Relaxed structures from a DFT study of interstitial H in amorphous InGaZnO4 of low density (4.75 g/cm³)

They can include metastable forms and reference structures, such as a clean host or a free molecule. Learned potentials proposed many of the starting structures, and made any amorphous part.

A periodic cell (Ga24HIn24O96Zn24, charge +1), relaxed in HSE06:
169
Lattice="13.7055 0 0 0 13.7055 0 0 0 13.7055" pbc="T T T"
In 6.934 1.441 0.018
Zn 12.082 11.406 0.045
O 7.478 8.186 0.177
Zn 1.091 10.949 0.237
O 13.098 1.047 0.367
Ga 7.63 6.363 0.356
Ga 3.14 8.355 0.431
O 10.302 11.494 0.733
O 4.852 7.979 0.834
In 3.993 11.497 0.798
O 8.559 0.51 0.917
O 6.285 5.22 0.931
Ga 10.374 7.486 0.883
Zn 3.724 2.065 0.961
O 11.798 6.3 0.986
In 10.347 4.42 1.113
O 5.862 10.627 1.057
In 0.053 6.935 1.174
O 2.511 10.005 1.169
O 5.567 2.265 1.261
O 9.169 6.12 1.272
In 1.025 0.179 1.37
O 2.125 7.198 1.395
O 13.499 12.054 1.379
Ga 6.408 8.908 1.567
Zn 12.249 1.967 1.762
O 8.756 3.143 1.897
Zn 5.023 6.382 1.934
Zn 6.795 3.68 2.04
O 2.241 1.744 2.067
O 10.588 8.649 2.226
O 11.825 3.715 2.292
O 13.494 8.672 2.339
In 9.736 10.525 2.392
Ga 9.159 1.438 2.478
O 7.833 9.7 2.591
O 3.865 12.433 2.633
O 10.886 0.943 2.791
O 0.573 5.752 2.889
Zn 1.595 9.162 2.918
O 3.777 5.366 2.966
Ga 2.287 6.384 3.123
O 6.12 7.614 3.079
Ga 12.032 8.751 3.434
In 13.266 11.835 3.437
O 1.186 13.427 3.479
O 13.32 1.936 3.622
In 13.311 4.144 3.699
O 11.602 10.592 3.676
Ga 2.47 12.117 3.801
O 6.343 3.821 3.887
O 1.274 10.773 3.915
In 1.735 1.701 4.09
O 2.578 7.95 4.062
Zn 5.073 12.842 4.117
O 8.409 1.13 4.165
Ga 7.518 10.353 4.241
O 9.049 11.493 4.167
Ga 11.882 1.018 4.387
Zn 4.73 4.582 4.394
O 1.422 3.658 4.706
O 6.491 11.756 4.759
O 12.248 12.991 4.817
O 5.79 0.785 4.91
Ga 6.212 7.631 4.867
O 11.87 8.069 5.057
Zn 10.776 11.741 5.109
In 7.205 2.558 5.18
O 12.135 4.899 5.215
O 3.384 12.52 5.301
In 7.973 13.13 5.267
O 7.237 9.039 5.474
O 11.302 1.817 5.923
O 3 1.915 5.902
H 7.138 5.442 5.947
O 6.362 6.012 5.868
In 10.65 3.804 6.039
O 3.85 4.783 6.06
In 12.874 6.695 6.052
O 4.863 7.938 6.149
In 2.701 8.172 6.157
Ga 4.673 1.163 6.301
O 8.617 3.583 6.339
Ga 2.352 3.716 6.284
O 1.196 6.748 6.265
O 9.783 12.657 6.505
Zn 6.064 9.657 6.918
Ga 3.122 11.612 6.879
O 5.931 2.441 6.993
O 2.159 9.972 7.021
Ga 4.71 6.112 7.089
Zn 10.77 0.499 7.303
O 4.804 11.035 7.299
O 7.274 13.338 7.322
O 4.467 13.687 7.676
O 1.446 4.061 7.816
O 10.613 4.812 7.854
O 3.318 6.971 7.977
Zn 8.743 11.947 7.964
O 13.015 6.46 8.116
Ga 5.881 12.292 8.089
Zn 7.523 1.335 8.166
O 7.215 10.708 8.158
O 2.013 12.396 8.151
O 9.448 1.549 8.328
In 1.398 6.117 8.311
Zn 9.247 3.568 8.421
Ga 5.41 3.261 8.603
O 5.253 5.085 8.588
In 2.755 0.622 8.725
O 0.817 1.285 8.865
Zn 0.266 3.075 9.025
In 1.583 10.48 9.024
Ga 11.795 5.513 9.076
O 11.598 13.493 9.052
O 3.93 2.392 9.281
O 6.853 2.551 9.552
Zn 13.576 13.473 9.56
O 9.216 11.701 9.801
O 12.613 4.069 9.915
O 13.405 11.444 9.891
O 5.957 12.644 9.918
Zn 10.242 0.969 10.043
Zn 7.863 10.227 9.963
O 3.413 10.598 9.972
O 0.791 8.906 10.204
In 11.215 11.735 10.172
O 9.445 3.567 10.323
In 4.097 5.786 10.254
O 2.058 5.993 10.294
O 8.696 8.487 10.419
O 11.263 6.621 10.48
O 11.457 9.7 10.715
O 3.189 0.108 10.758
O 5.175 7.43 10.811
Zn 4.216 12.171 10.788
Ga 8.047 2.679 11.007
Ga 10.383 8.207 10.978
O 8.518 0.819 11.134
Ga 13.271 9.914 11.073
Zn 11.211 3.453 11.197
In 4.313 9.298 11.235
Ga 7.022 13.423 11.155
In 4.306 2.101 11.327
O 6.452 9.777 11.333
O 11.379 1.58 11.477
O 4.688 4.169 11.499
Zn 1.401 7.412 11.455
O 0.377 0.128 11.557
In 7.111 7.808 11.606
O 5.804 0.799 12.096
Ga 2.079 0.241 12.225
O 7.503 5.937 12.271
O 11.34 12.699 12.262
Ga 12.517 0.554 12.388
In 11.93 6.137 12.447
O 2.812 8.43 12.369
O 4.457 11.249 12.499
O 7.645 12.313 12.497
O 7.446 3.109 12.649
Zn 6.147 4.581 12.635
O 0.093 6.867 12.775
O 10.535 7.79 12.789
O 13.399 10.359 12.825
O 2.949 1.752 12.89
O 11.09 4.329 12.89
Zn 6.425 10.885 12.937
In 9.443 12.913 13.226
O 2.18 12.75 13.695

A periodic cell (Ga24HIn24O96Zn24, charge +1), relaxed in r2SCAN:
169
Lattice="13.7055 0 0 0 13.7055 0 0 0 13.7055" pbc="T T T"
O 2.183 12.68 0.025
In 7.126 1.654 0.081
Zn 12.13 11.228 0.058
O 7.531 8.257 0.208
Zn 1.116 10.867 0.227
O 13.087 0.959 0.347
Ga 7.632 6.426 0.379
Ga 3.109 8.292 0.394
O 4.871 8 0.648
O 10.362 11.371 0.754
In 3.981 11.478 0.839
O 8.608 0.408 0.881
O 6.276 5.293 0.921
O 11.764 6.186 0.905
Ga 10.373 7.423 0.856
In 10.259 4.32 1.027
O 5.898 10.694 1.023
Zn 3.76 2.037 1.064
In 0.028 6.852 1.077
O 5.588 2.366 1.234
O 2.519 9.929 1.19
O 9.156 6.067 1.279
O 2.118 7.035 1.262
In 1.01 0.107 1.411
O 13.517 11.943 1.386
Ga 6.395 8.981 1.557
Zn 12.179 1.86 1.712
O 8.607 2.993 1.705
Zn 4.972 6.472 1.895
O 2.262 1.65 2.118
Zn 6.68 3.78 2.091
O 10.601 8.601 2.175
O 11.649 3.571 2.301
O 13.492 8.588 2.283
In 9.763 10.475 2.446
Ga 9.129 1.358 2.458
O 7.817 9.793 2.622
O 3.908 12.305 2.741
O 10.838 0.816 2.799
O 0.519 5.591 2.761
O 3.824 5.31 2.9
Zn 1.599 9.072 2.87
Ga 2.249 6.212 3.006
O 5.989 7.791 2.996
Ga 12.037 8.638 3.393
O 13.286 1.819 3.519
In 13.316 11.711 3.459
O 1.199 13.299 3.511
In 13.184 4.057 3.665
O 11.629 10.486 3.728
O 6.449 4.035 3.928
Ga 2.509 12.007 3.908
O 2.479 7.767 3.952
O 1.325 10.632 3.983
O 8.342 1.134 4.138
In 1.679 1.618 4.12
O 9.104 11.501 4.233
Zn 5.094 12.832 4.207
Ga 7.545 10.389 4.305
Ga 11.885 0.911 4.355
Zn 4.864 4.942 4.481
O 1.273 3.594 4.692
O 5.591 0.908 4.794
Ga 5.792 7.999 4.801
O 12.3 12.906 4.84
O 11.699 7.859 4.937
O 6.549 11.823 4.955
In 7.047 2.547 5.11
Zn 10.837 11.664 5.163
O 12.052 4.726 5.284
In 8.145 13.152 5.343
O 3.375 12.569 5.399
O 4.516 9.134 5.514
O 7.169 9.102 5.523
O 5.63 6.401 5.678
O 11.392 1.689 5.946
O 2.778 1.835 6.001
In 12.745 6.601 6.048
In 2.62 8.406 5.987
O 3.725 4.626 6.053
Ga 4.542 1.273 6.235
In 10.614 3.601 6.214
Ga 2.202 3.671 6.269
O 1.012 7.09 6.304
O 8.573 3.13 6.553
Zn 5.879 10.117 6.613
O 9.932 12.689 6.567
O 5.742 2.609 6.85
Ga 3.104 11.758 7.035
Ga 4.499 5.984 7.064
O 2.082 10.164 7.051
O 7.41 13.627 7.348
Zn 11.216 0.344 7.36
O 4.792 11.281 7.591
O 4.519 0.159 7.683
O 3.31 7.194 7.702
O 1.364 4.214 7.783
O 10.381 4.953 7.803
Zn 7.961 1.677 7.881
O 12.916 6.362 8.104
Zn 8.869 12.157 8.081
Ga 5.963 12.591 8.142
In 1.373 6.315 8.237
O 7.322 11.027 8.176
O 1.986 12.547 8.351
O 9.872 1.448 8.492
Ga 5.449 3.315 8.52
Zn 8.762 4.209 8.471
O 5.153 5.13 8.597
In 2.867 0.778 8.808
O 12.02 13.304 8.934
O 0.948 1.451 8.979
H 10.068 2.29 8.972
Zn 0.303 3.2 9.036
Ga 11.669 5.468 9.063
In 1.568 10.409 9.055
O 7.204 3.067 9.196
O 4.134 2.434 9.433
Zn 0.199 13.417 9.479
Zn 7.654 10.231 9.848
O 12.527 4.032 9.883
O 9.529 12.182 9.88
O 3.359 10.575 10.028
O 5.903 12.77 9.986
O 9.605 3.553 10.135
O 0.777 8.682 10.107
O 13.596 11.275 10.077
In 11.497 11.635 10.141
Zn 10.141 0.389 10.202
O 2.108 5.984 10.177
In 4.131 5.742 10.357
O 11.098 6.571 10.439
O 8.658 8.643 10.427
O 11.521 9.596 10.687
O 3.263 0.163 10.843
Zn 4.173 12.154 10.759
O 8.367 0.95 10.937
Ga 8.146 2.794 10.889
O 5.163 7.426 10.9
Ga 10.332 8.209 10.964
Ga 13.348 9.67 11.133
Zn 11.264 3.223 11.155
Ga 6.962 13.516 11.239
In 4.254 9.284 11.302
O 6.389 9.835 11.299
Zn 1.391 7.279 11.425
O 0.436 0.066 11.539
O 11.285 1.344 11.465
In 4.324 2.118 11.506
O 4.677 4.194 11.654
In 7.102 7.9 11.677
Ga 2.107 0.213 12.283
O 5.853 0.873 12.284
O 7.553 6.01 12.272
O 2.676 8.428 12.349
O 11.447 12.524 12.288
Ga 12.55 0.411 12.361
In 11.832 6.021 12.367
O 7.725 12.275 12.38
O 7.534 3.232 12.52
O 4.423 11.255 12.506
Zn 6.188 4.658 12.667
O 0.015 6.763 12.663
O 11.037 4.173 12.812
O 10.478 7.726 12.756
O 13.433 10.112 12.894
Zn 6.399 10.971 12.898
O 2.917 1.731 13.011
In 9.506 12.762 13.243

A periodic cell (Ga24HIn24O96Zn24, charge +1), relaxed in HSE06:
169
Lattice="13.7055 0 0 0 13.7055 0 0 0 13.7055" pbc="T T T"
O 2.181 12.698 0.025
In 7.102 1.634 0.058
Zn 12.119 11.262 0.065
O 7.51 8.247 0.201
Zn 1.107 10.891 0.224
O 13.09 0.968 0.357
Ga 7.634 6.424 0.379
Ga 3.108 8.29 0.398
O 4.86 8.007 0.683
O 10.346 11.379 0.774
In 3.981 11.457 0.842
O 8.598 0.434 0.872
O 6.286 5.293 0.93
O 11.771 6.207 0.905
Ga 10.382 7.435 0.856
Zn 3.751 2.057 1.049
In 10.278 4.339 1.033
O 5.892 10.685 1.027
In 0.036 6.834 1.089
O 5.593 2.362 1.216
O 2.509 9.933 1.171
O 9.169 6.076 1.259
O 2.113 7.054 1.281
In 1.014 0.117 1.403
O 13.511 11.965 1.389
Ga 6.396 8.977 1.565
Zn 12.191 1.879 1.73
O 8.639 3.015 1.718
Zn 4.988 6.474 1.909
O 2.253 1.661 2.106
Zn 6.707 3.767 2.084
O 10.594 8.599 2.189
O 11.684 3.609 2.282
O 13.48 8.558 2.296
Ga 9.121 1.374 2.458
In 9.764 10.467 2.456
O 7.821 9.802 2.619
O 3.897 12.309 2.724
O 10.832 0.859 2.807
O 0.535 5.583 2.76
O 3.824 5.338 2.923
Zn 1.578 9.082 2.873
Ga 2.25 6.233 3.019
O 6.008 7.792 3.014
Ga 12.031 8.643 3.403
O 13.274 1.845 3.538
In 13.307 11.737 3.453
O 1.194 13.328 3.499
In 13.177 4.084 3.679
O 11.642 10.493 3.717
O 6.447 3.997 3.923
Ga 2.497 12.033 3.891
O 2.452 7.785 3.972
O 1.309 10.666 3.951
O 8.329 1.116 4.134
In 1.666 1.646 4.095
O 9.116 11.479 4.241
Zn 5.093 12.827 4.199
Ga 7.55 10.38 4.305
Ga 11.877 0.931 4.363
Zn 4.878 4.924 4.484
O 1.256 3.601 4.697
O 5.585 0.907 4.792
Ga 5.827 7.97 4.822
O 12.286 12.921 4.822
O 6.569 11.828 4.918
O 11.707 7.89 4.962
In 7.046 2.53 5.111
Zn 10.847 11.653 5.171
O 12.036 4.756 5.283
In 8.153 13.136 5.331
O 3.373 12.543 5.387
O 7.188 9.096 5.523
O 4.541 9.068 5.564
O 5.667 6.369 5.694
O 2.784 1.841 5.949
O 11.385 1.713 5.95
In 2.627 8.386 6.004
O 3.73 4.615 6.052
In 12.735 6.626 6.066
Ga 4.535 1.274 6.224
In 10.612 3.622 6.215
Ga 2.207 3.664 6.255
O 1.002 7.092 6.317
O 8.58 3.128 6.539
Zn 5.891 10.075 6.646
O 9.923 12.686 6.563
O 5.744 2.597 6.85
Ga 3.104 11.736 7.021
Ga 4.516 5.961 7.062
O 2.09 10.141 7.064
O 7.407 13.612 7.334
Zn 11.194 0.354 7.361
O 4.801 11.29 7.564
O 4.513 0.166 7.674
O 3.31 7.156 7.684
O 1.371 4.199 7.771
O 10.386 4.953 7.811
Zn 7.963 1.67 7.869
O 12.923 6.357 8.106
Zn 8.86 12.142 8.081
Ga 5.957 12.594 8.13
In 1.382 6.285 8.22
O 7.32 11.001 8.172
O 2.005 12.527 8.344
O 9.863 1.458 8.501
Ga 5.45 3.296 8.521
Zn 8.761 4.214 8.474
O 5.141 5.106 8.604
In 2.881 0.743 8.827
O 12.018 13.308 8.929
O 0.98 1.442 8.983
H 10.046 2.296 8.985
Zn 0.316 3.188 9.034
Ga 11.678 5.469 9.068
In 1.575 10.413 9.061
O 7.204 3.059 9.189
O 4.15 2.404 9.441
Zn 0.185 13.436 9.483
Zn 7.63 10.174 9.828
O 12.529 4.025 9.868
O 9.548 12.197 9.868
O 3.366 10.555 10.028
O 5.908 12.759 9.975
O 9.595 3.546 10.137
O 0.779 8.713 10.136
O 13.586 11.285 10.057
In 11.496 11.648 10.133
Zn 10.142 0.403 10.212
O 2.12 5.997 10.158
In 4.131 5.737 10.357
O 11.12 6.578 10.447
O 8.654 8.607 10.427
O 11.511 9.612 10.676
Zn 4.181 12.136 10.77
O 3.259 0.141 10.851
O 8.356 0.945 10.936
Ga 8.137 2.783 10.881
O 5.168 7.418 10.877
Ga 10.338 8.21 10.961
Ga 13.335 9.7 11.129
Zn 11.262 3.244 11.163
Ga 6.96 13.508 11.23
In 4.255 9.266 11.293
O 6.385 9.809 11.303
Zn 1.386 7.278 11.421
O 11.297 1.363 11.461
In 4.321 2.122 11.501
O 0.424 0.078 11.551
O 4.668 4.195 11.653
In 7.095 7.88 11.672
Ga 2.099 0.221 12.279
O 5.843 0.869 12.261
O 7.54 6.005 12.278
O 2.714 8.387 12.347
O 11.414 12.555 12.304
Ga 12.54 0.429 12.374
In 11.841 6.043 12.378
O 7.714 12.285 12.395
O 7.51 3.208 12.507
O 4.418 11.232 12.516
Zn 6.182 4.648 12.679
O 0.03 6.737 12.681
O 11.042 4.206 12.818
O 10.495 7.745 12.757
O 13.42 10.152 12.883
Zn 6.396 10.958 12.899
O 2.915 1.742 12.989
In 9.483 12.754 13.27

A periodic cell (Ga24HIn24O96Zn24, charge +1), relaxed in r2SCAN:
169
Lattice="13.7055 0 0 0 13.7055 0 0 0 13.7055" pbc="T T T"
O 2.19 12.699 0.013
In 6.922 1.427 0.082
Zn 12.097 11.412 0.051
O 7.526 8.227 0.157
Zn 1.093 10.879 0.24
Ga 7.639 6.399 0.345
O 13.093 1.004 0.397
Ga 3.142 8.32 0.358
O 4.88 7.958 0.668
O 10.339 11.577 0.749
Ga 10.357 7.492 0.835
In 3.982 11.502 0.793
O 11.779 6.284 0.943
O 8.575 0.532 0.959
O 6.305 5.246 0.952
O 5.854 10.637 1.024
Zn 3.752 2.05 1.054
In 10.361 4.435 1.122
In 0.055 6.903 1.079
O 2.153 7.062 1.232
O 2.525 9.951 1.162
O 9.157 6.132 1.295
In 1.037 0.139 1.402
O 5.597 2.289 1.387
O 13.528 11.999 1.392
Ga 6.413 8.938 1.531
Zn 12.209 1.886 1.783
Zn 4.998 6.434 1.879
O 8.757 3.173 1.99
Zn 6.846 3.71 1.994
O 2.257 1.7 2.129
O 10.627 8.689 2.131
O 11.796 3.639 2.304
O 13.538 8.64 2.273
In 9.763 10.554 2.377
Ga 9.153 1.442 2.521
O 7.841 9.776 2.551
O 3.924 12.413 2.663
O 0.572 5.646 2.761
O 10.858 0.883 2.857
O 3.815 5.274 2.867
Zn 1.642 9.11 2.868
Ga 2.284 6.274 2.971
O 6.063 7.705 2.984
Ga 12.058 8.71 3.356
In 13.337 11.757 3.466
O 1.222 13.331 3.504
O 13.329 1.848 3.614
In 13.334 4.069 3.667
O 11.647 10.545 3.681
Ga 2.549 12.044 3.836
O 2.58 7.814 3.92
O 1.362 10.679 3.947
O 6.513 4.072 3.981
O 8.317 1.113 4.165
In 1.729 1.599 4.157
Ga 7.529 10.366 4.232
O 9.112 11.465 4.206
Zn 5.112 12.926 4.153
H 7.024 4.845 4.276
Ga 11.908 0.937 4.421
Zn 4.659 4.901 4.49
O 1.434 3.6 4.703
O 5.558 1.027 4.814
Ga 5.881 7.915 4.788
O 6.539 11.833 4.785
O 11.806 7.968 4.939
O 12.308 12.921 4.857
Zn 10.849 11.664 5.144
O 12.171 4.836 5.197
In 7.15 2.491 5.27
O 3.417 12.567 5.338
In 8.137 13.085 5.298
O 7.248 9.048 5.441
O 5.689 6.252 5.604
O 4.632 8.967 5.628
O 11.337 1.751 5.954
In 10.677 3.743 6.021
In 12.862 6.675 5.999
In 2.707 8.316 6.008
O 2.785 1.755 6.12
O 3.869 4.415 6.176
O 1.182 6.879 6.203
Ga 4.582 1.229 6.336
O 8.656 3.422 6.377
Ga 2.24 3.593 6.354
O 9.88 12.627 6.551
Zn 5.993 9.936 6.733
Ga 3.085 11.655 6.914
O 2.065 10.057 7.015
O 5.921 2.452 7.054
Ga 4.646 5.864 7.094
O 7.298 13.434 7.272
Zn 10.831 0.489 7.368
O 4.74 11.17 7.486
O 3.415 7.049 7.692
O 4.509 0.106 7.76
O 1.345 4.13 7.83
O 10.646 4.755 7.84
Zn 8.765 12.007 7.993
O 13.015 6.48 8.071
O 7.219 10.826 8.098
Ga 5.893 12.423 8.112
Zn 7.543 1.375 8.207
In 1.443 6.227 8.207
O 1.956 12.488 8.161
O 9.471 1.506 8.402
Zn 9.284 3.527 8.423
In 2.709 0.699 8.716
Ga 5.387 3.221 8.674
O 5.25 5.052 8.664
O 0.764 1.358 8.93
Ga 11.799 5.541 9.041
In 1.518 10.529 9.012
Zn 0.226 3.142 9.09
O 11.627 13.508 9.086
O 3.85 2.471 9.343
Zn 13.604 13.481 9.59
O 6.798 2.468 9.66
O 9.176 11.772 9.847
Zn 7.803 10.272 9.902
O 13.395 11.46 9.923
O 12.596 4.145 9.988
O 3.329 10.652 9.998
O 5.981 12.698 9.951
Zn 10.254 0.942 10.104
O 0.729 8.891 10.144
O 2.113 6.097 10.179
In 11.199 11.746 10.19
O 9.402 3.592 10.327
In 4.127 5.754 10.354
O 11.207 6.648 10.414
O 8.657 8.543 10.379
O 11.432 9.71 10.714
O 3.197 0.148 10.771
O 5.151 7.448 10.845
Zn 4.212 12.199 10.753
Ga 10.339 8.23 10.936
Ga 8.045 2.685 11.073
Ga 13.251 9.898 11.076
Zn 11.174 3.454 11.18
In 4.277 9.334 11.216
Ga 7.042 13.437 11.206
O 8.561 0.828 11.26
O 6.423 9.822 11.285
In 4.299 2.074 11.373
Zn 1.365 7.438 11.382
O 11.398 1.595 11.506
O 0.409 0.113 11.585
O 4.673 4.152 11.599
In 7.098 7.852 11.609
O 5.803 0.789 12.163
O 11.369 12.7 12.25
Ga 2.11 0.212 12.266
O 7.49 5.954 12.262
O 2.726 8.485 12.317
Ga 12.542 0.546 12.398
In 11.881 6.115 12.369
O 4.448 11.279 12.474
O 7.645 12.32 12.546
O 7.458 3.122 12.727
Zn 6.16 4.589 12.672
O 0.054 6.857 12.673
O 10.481 7.763 12.738
O 13.383 10.324 12.836
O 11.015 4.323 12.868
Zn 6.407 10.899 12.908
O 2.983 1.708 12.986
In 9.463 12.975 13.208

A periodic cell (Ga24HIn24O96Zn24, charge +1), relaxed in HSE06:
169
Lattice="13.7055 0 0 0 13.7055 0 0 0 13.7055" pbc="T T T"
O 2.184 12.721 0.015
In 6.927 1.444 0.068
Zn 12.093 11.412 0.059
O 7.511 8.227 0.158
Zn 1.092 10.913 0.23
Ga 7.644 6.407 0.344
O 13.09 1.005 0.408
Ga 3.14 8.323 0.357
O 4.872 7.975 0.692
Ga 10.373 7.494 0.844
In 3.986 11.484 0.8
O 10.328 11.545 0.769
O 8.566 0.535 0.945
O 11.789 6.292 0.947
Zn 3.741 2.07 1.043
O 6.316 5.257 0.955
O 5.858 10.64 1.027
In 10.367 4.443 1.12
In 0.062 6.887 1.088
O 2.518 9.957 1.142
O 2.148 7.088 1.249
O 9.169 6.134 1.274
In 1.032 0.145 1.4
O 5.599 2.297 1.361
O 13.521 12.012 1.396
Ga 6.415 8.943 1.538
Zn 12.213 1.904 1.795
Zn 5.01 6.446 1.884
O 8.762 3.167 1.966
Zn 6.849 3.714 1.992
O 2.25 1.7 2.118
O 10.62 8.671 2.16
O 11.797 3.663 2.3
O 13.524 8.602 2.295
In 9.767 10.531 2.401
Ga 9.144 1.443 2.516
O 7.843 9.785 2.557
O 0.592 5.619 2.738
O 3.911 12.408 2.65
O 10.85 0.907 2.858
O 3.819 5.299 2.879
Zn 1.626 9.111 2.866
Ga 2.284 6.284 2.977
O 6.067 7.719 2.998
Ga 12.054 8.702 3.379
In 13.33 11.771 3.46
O 1.213 13.352 3.496
O 13.313 1.869 3.619
In 13.311 4.096 3.677
O 11.66 10.542 3.682
Ga 2.535 12.065 3.824
O 2.548 7.816 3.94
O 1.349 10.703 3.915
O 6.531 4.059 3.986
In 1.709 1.628 4.13
Zn 5.109 12.916 4.145
O 8.312 1.104 4.162
Ga 7.533 10.361 4.239
O 9.123 11.448 4.219
H 7.039 4.826 4.29
Ga 11.901 0.95 4.421
Zn 4.681 4.897 4.487
O 1.398 3.609 4.703
O 5.569 1.016 4.812
Ga 5.896 7.902 4.804
O 6.559 11.843 4.754
O 12.297 12.929 4.837
O 11.801 7.982 4.97
O 12.15 4.858 5.202
Zn 10.858 11.656 5.155
In 7.151 2.48 5.271
O 3.413 12.545 5.326
In 8.14 13.08 5.289
O 7.247 9.05 5.448
O 5.712 6.237 5.613
O 4.637 8.919 5.662
O 2.793 1.771 6.046
O 11.341 1.767 5.952
In 10.672 3.752 6.031
In 12.836 6.688 6.034
In 2.698 8.308 6.019
O 3.854 4.429 6.156
O 1.147 6.913 6.229
Ga 4.571 1.231 6.315
Ga 2.238 3.593 6.33
O 8.658 3.416 6.355
O 9.872 12.632 6.546
Zn 5.984 9.903 6.764
Ga 3.087 11.648 6.907
O 5.902 2.455 7.032
O 2.072 10.052 7.021
Ga 4.644 5.857 7.086
O 7.298 13.426 7.266
Zn 10.824 0.495 7.366
O 4.747 11.182 7.469
O 4.494 0.112 7.74
O 3.402 7.029 7.672
O 1.358 4.126 7.815
O 10.637 4.773 7.837
Zn 8.761 11.981 7.982
O 13.015 6.461 8.088
O 7.21 10.815 8.109
Ga 5.891 12.426 8.109
Zn 7.562 1.367 8.198
In 1.443 6.213 8.198
O 1.976 12.47 8.171
O 9.484 1.528 8.395
Zn 9.281 3.548 8.436
In 2.726 0.668 8.747
Ga 5.387 3.211 8.661
O 5.222 5.037 8.657
O 0.795 1.346 8.935
In 1.534 10.52 9.015
Zn 0.249 3.136 9.079
Ga 11.797 5.529 9.054
O 11.619 13.502 9.097
O 3.876 2.438 9.359
O 6.828 2.505 9.616
Zn 13.594 13.49 9.595
O 9.205 11.734 9.825
Zn 7.818 10.251 9.901
O 13.394 11.46 9.918
O 5.971 12.711 9.946
O 12.592 4.12 9.969
O 3.34 10.629 10.003
Zn 10.25 0.948 10.105
O 2.128 6.099 10.159
O 0.741 8.907 10.159
In 11.206 11.743 10.196
O 9.414 3.594 10.339
In 4.13 5.752 10.35
O 11.219 6.642 10.431
O 8.666 8.522 10.391
O 11.439 9.71 10.712
O 3.193 0.132 10.79
O 5.163 7.441 10.819
Zn 4.21 12.182 10.768
Ga 10.352 8.226 10.943
Ga 8.044 2.688 11.053
Ga 13.255 9.91 11.073
O 8.534 0.837 11.213
Zn 11.186 3.452 11.2
In 4.287 9.316 11.209
Ga 7.029 13.449 11.203
O 6.424 9.804 11.291
In 4.291 2.086 11.384
Zn 1.37 7.427 11.381
O 11.391 1.591 11.516
O 0.392 0.124 11.598
O 4.667 4.16 11.6
In 7.098 7.843 11.597
O 5.804 0.809 12.16
Ga 2.095 0.226 12.267
O 7.485 5.965 12.266
O 2.764 8.447 12.309
O 11.341 12.705 12.274
Ga 12.528 0.55 12.414
In 11.89 6.129 12.384
O 4.444 11.263 12.488
O 7.646 12.326 12.531
O 7.449 3.119 12.702
Zn 6.163 4.595 12.672
O 0.067 6.832 12.688
O 10.506 7.778 12.749
O 13.384 10.341 12.828
O 11.04 4.339 12.881
Zn 6.407 10.898 12.907
O 2.969 1.727 12.97
In 9.446 12.931 13.247
